Relaxed structures: P42/mnm MgF2(100) on I4/mmm Ca4P2O(001)

3 cells of MgF2(100) on 2 of Ca4P2O(001), with [010] along [010]; the film is strained by −1.3% and −2.2% in the plane and +2.1% along its normal. The learned potential PET-MAD placed the film on the substrate, for up to three pairs of terminations. DFT then relaxed up to 6 Å on each side of the interface, with the rest of the substrate held and the rest of the film rigid, and the same atoms of each slab alone.

The strained slab of P42/mnm MgF2(100) alone (48 F and 24 Mg atoms), relaxed in r2SCAN+rVV10:
72
Lattice="4.4829 0 0 0 8.9659 0 0 0 32" pbc="T T F"
F 0.826 1.5 6.803
F 0.826 4.489 6.803
F 0.827 7.477 6.803
Mg 1.483 0.006 7.755
Mg 1.483 2.995 7.755
Mg 1.484 5.983 7.755
F 2.569 1.5 8.578
F 2.569 4.489 8.578
F 2.569 7.477 8.578
F 0.276 0.006 9.279
F 0.276 2.994 9.279
F 0.276 5.983 9.279
Mg 3.781 1.5 10.124
Mg 3.781 4.489 10.124
Mg 3.781 7.477 10.124
F 2.829 0.006 10.999
F 2.828 2.995 10.998
F 2.828 5.983 10.999
F 0.588 1.501 11.61
F 0.589 4.489 11.61
F 0.588 7.478 11.61
Mg 1.533 0.007 12.488
Mg 1.533 2.995 12.488
Mg 1.533 5.984 12.488
F 2.453 1.498 13.382
F 2.453 4.486 13.382
F 2.453 7.475 13.382
F 0.211 0.007 13.934
F 0.211 2.996 13.934
F 0.211 5.985 13.934
Mg 3.775 1.504 14.828
Mg 3.775 4.492 14.828
Mg 3.775 7.481 14.828
F 2.854 0.011 15.724
F 2.854 3 15.724
F 2.854 5.988 15.724
F 0.613 1.503 16.275
F 0.613 4.491 16.275
F 0.613 7.48 16.275
Mg 1.533 0.007 17.171
Mg 1.533 2.995 17.171
Mg 1.533 5.984 17.171
F 2.453 1.498 18.065
F 2.453 4.486 18.065
F 2.453 7.475 18.065
F 0.211 0.007 18.617
F 0.211 2.996 18.617
F 0.211 5.985 18.617
Mg 3.775 1.504 19.511
Mg 3.775 4.492 19.511
Mg 3.775 7.481 19.511
F 2.832 0.008 20.393
F 2.832 2.997 20.393
F 2.832 5.985 20.393
F 0.585 1.503 20.998
F 0.585 4.491 20.998
F 0.585 7.48 20.998
Mg 1.537 0.008 21.868
Mg 1.537 2.997 21.868
Mg 1.537 5.985 21.868
F 2.514 1.502 22.72
F 2.514 4.491 22.72
F 2.514 7.479 22.72
F 0.326 0.009 23.419
F 0.326 2.997 23.419
F 0.326 5.986 23.419
Mg 3.724 1.502 24.243
Mg 3.724 4.491 24.243
Mg 3.724 7.479 24.243
F 3.08 0.007 25.215
F 3.08 2.996 25.215
F 3.08 5.984 25.215
